Relaxed point defects in RbAlAs2S5 (P1)

Each is one defect in a periodic cell, named by the atoms that it adds and removes. Nearby atoms may have rearranged, and its site needn't be the most stable one. Unless it was free, the lattice is the bulk crystal's, which may come from another functional.

Ge in place of one As atom (Al6As11GeRb6S30, charge +1), loosely relaxed in r2SCAN:
54
Lattice="4.9492 8.4201 -5.8942 2.0968 -2.5037 -11.8015 -12.7057 -0.0035 0.0358" pbc="T T T"
S 5.382 4.285 -15.024
S -0.914 4.527 -15
As 4.421 6.388 -14.903
S 2.378 5.87 -14.144
S -3.941 5.847 -14.015
Al -3.511 1.266 -13.852
Al 2.703 1.35 -13.721
S -5.534 0.578 -13.063
S 0.724 0.499 -13.018
S 5.511 6.892 -12.985
S -2.7 2.532 -12.164
S 3.297 2.9 -12.112
Rb -5.85 3.817 -11.865
Rb 0.208 4.123 -11.924
As -2.118 0.928 -10.693
As 2.591 7.381 -10.644
Ge 3.228 2.097 -10.076
S 2.066 0.302 -9.764
S -4.145 0.558 -9.778
S 0.53 6.872 -9.793
S -5.761 6.867 -9.66
S -1.106 2.293 -9.152
S -7.45 2.358 -9.165
As -6.954 -1.873 -9.053
As -2.159 4.313 -9.007
As -8.09 4.584 -8.938
S 2.465 3.773 -8.464
S -4.116 3.78 -8.036
Al 0.981 5.608 -8.031
Al -3.743 -0.648 -7.943
Al -10.129 -0.747 -7.765
Al -5.215 5.73 -7.802
S -5.811 -1.251 -7.204
S -0.94 4.851 -7.171
S -7.239 5.006 -6.962
S 1.955 6.772 -6.366
S -9.344 0.613 -6.152
S -2.917 0.574 -6.214
S -4.386 7.069 -6.209
Rb -1.13 8.361 -5.858
Rb -7.586 8.336 -5.83
Rb -6.034 1.916 -5.736
Rb 0.249 1.887 -5.739
As -8.693 -0.977 -4.67
As 2.292 5.329 -4.647
As -3.9 5.523 -4.644
S 0.217 5.024 -3.813
S -5.972 5.08 -3.833
S -1.447 0.306 -3.157
S -7.816 0.41 -3.11
As -2.399 2.402 -3.137
As -8.799 2.491 -3.089
S -4.45 1.867 -2.386
S -10.799 2.026 -2.15

Ge in place of one As atom (Al6As11GeRb6S30, atomic moments summing to 0.6 μB), relaxed in r2SCAN:
54
Lattice="4.9492 8.4201 -5.8942 2.0968 -2.5037 -11.8015 -12.7057 -0.0035 0.0358" pbc="T T T"
Rb -5.595 5.915 -17.613
S -0.855 4.332 -15.068
S 5.372 4.39 -14.982
As 4.35 6.445 -14.897
Ge -1.951 6.316 -14.759
S -4.068 5.858 -14.223
S 2.365 5.856 -14.018
Al -3.516 1.303 -13.799
Al 2.844 1.284 -13.804
S -5.546 0.579 -13.054
S 0.821 0.573 -13.033
S -2.729 2.601 -12.115
S 3.665 2.566 -12.125
Rb -4.211 -2.475 -11.798
Rb 0.515 3.945 -11.762
Rb -5.849 3.951 -11.746
As -8.518 0.986 -10.559
As -2.136 1.015 -10.618
S -4.173 0.528 -9.737
S 2.132 0.59 -9.736
S -5.82 6.984 -9.739
S 0.533 7.006 -9.725
S -7.541 2.391 -9.057
S -1.176 2.401 -9.086
As -2.177 4.464 -9.014
As 4.167 4.462 -9.036
S -4.19 3.882 -8.192
S 2.162 3.904 -8.182
Al -10.156 -0.676 -7.896
Al -3.756 -0.657 -7.878
Al -5.389 5.767 -7.909
Al 0.958 5.784 -7.898
S 0.532 -1.37 -7.143
S -5.79 -1.297 -7.095
S -7.413 5.062 -7.138
S -1.066 5.057 -7.138
S -9.289 0.591 -6.231
S -2.929 0.645 -6.214
S -4.574 7.058 -6.235
S 1.757 7.076 -6.214
Rb -6.061 2.004 -5.838
Rb 0.306 1.987 -5.85
As -8.726 -0.981 -4.719
As -2.375 -0.943 -4.713
As -4.012 5.466 -4.739
As 2.33 5.497 -4.711
S -6.041 5.035 -3.82
S 0.301 5.018 -3.821
S -7.755 0.417 -3.205
S -1.402 0.435 -3.182
As -8.757 2.484 -3.125
As -2.394 2.502 -3.108
S -10.761 1.903 -2.284
S -4.405 1.929 -2.275

Ge in place of one As atom (Al12As23GeRb12S60, charge -1), relaxed in r2SCAN:
108
Lattice="3.7315 -8.9505 -11.8178 -14.3403 6.4432 0.0521 -1.1725 10.3899 -11.7689" pbc="T T T"
Rb -11.666 7.85 -23.389
S -3.73 4.456 -21.528
S -7.109 6.271 -20.869
As -0.144 1.958 -20.791
S -2.141 1.364 -19.931
S -10.143 7.783 -19.781
Al -3.328 3.258 -19.677
Al -11.306 9.64 -19.617
S -5.35 2.55 -18.909
S 0.94 2.608 -18.934
S -8.878 4.56 -17.978
S -2.547 4.564 -17.995
Rb -5.717 5.977 -17.729
Rb -3.996 -0.547 -17.635
Rb -11.994 5.93 -17.625
Rb -13.641 12.358 -17.591
As -8.277 2.984 -16.489
As -1.936 2.975 -16.515
As -9.9 9.409 -16.504
S -10.309 2.48 -15.603
S -3.961 2.461 -15.624
S -11.936 8.892 -15.61
S -5.58 8.928 -15.602
S 0.679 -2.079 -14.989
S -7.3 4.376 -14.967
S -0.972 4.353 -14.977
As -6.695 -0.025 -14.878
As -0.345 -0.028 -14.897
As -8.323 6.428 -14.87
As -1.986 6.411 -14.895
S -8.951 10.795 -14.945
S -11.964 12.257 -14.059
S -8.687 -0.609 -14.014
S -2.331 -0.624 -14.023
S -10.304 5.824 -13.986
S -3.971 5.835 -14.01
Al -9.884 1.286 -13.753
Al -3.53 1.269 -13.775
Al -11.515 7.711 -13.76
Al -5.162 7.729 -13.761
Al -13.144 14.155 -13.753
S -0.841 7.018 -13.05
S 2.431 -5.872 -13.043
S -5.561 0.57 -13.015
S 0.797 0.57 -13.041
S -7.194 7.023 -13.004
S -1.118 -3.855 -12.126
S -9.096 2.591 -12.084
S -2.72 2.585 -12.118
S -10.717 9.023 -12.087
S -4.362 9.032 -12.083
Rb -4.277 -2.517 -11.658
Rb -12.22 3.924 -11.71
Rb -5.865 3.915 -11.73
Rb -13.835 10.4 -11.694
Rb -7.497 10.383 -11.713
As -0.52 -5.437 -10.629
As -8.499 0.978 -10.591
As -2.138 1.017 -10.594
As -10.128 7.453 -10.579
As -3.783 7.455 -10.577
As -11.752 13.865 -10.553
S -10.522 0.485 -9.699
S -4.161 0.535 -9.722
S -12.165 6.945 -9.711
S -5.826 6.937 -9.721
S -13.837 13.368 -9.705
S 0.443 -4.051 -9.099
Ge -6.988 -1.939 -9.072
S -7.536 2.372 -9.05
S -1.17 2.423 -9.075
As -0.571 -1.987 -9.025
As -8.551 4.424 -8.979
As -2.203 4.467 -8.974
S -9.186 8.844 -9.041
S -2.853 8.848 -9.038
As -10.209 10.905 -8.953
S -2.56 -2.56 -8.17
S -10.55 3.856 -8.112
S -4.194 3.862 -8.108
S -12.194 10.322 -8.075
Al -3.8 -0.688 -7.859
Al -11.748 5.746 -7.862
Al -5.406 5.742 -7.872
Al -13.407 12.217 -7.848
S 0.563 -1.391 -7.157
S -5.778 -1.377 -7.128
S -7.432 5.034 -7.112
S -1.081 5.052 -7.105
S -9.362 0.615 -6.187
S -2.916 0.624 -6.208
S -10.938 7.052 -6.193
S -4.605 7.055 -6.203
Rb -6.083 1.885 -5.852
Rb -14.063 8.405 -5.779
As -2.37 -0.958 -4.702
As -10.362 5.477 -4.68
As -4.012 5.478 -4.702
S -12.402 4.98 -3.827
S -6.047 4.973 -3.835
S -1.419 0.421 -3.149
As -8.782 2.462 -3.109
As -2.433 2.474 -3.084
S -9.41 6.87 -3.144
S -4.431 1.897 -2.22
Al -5.643 3.781 -1.979
S -7.674 3.077 -1.233
S -11.17 5.049 -0.324
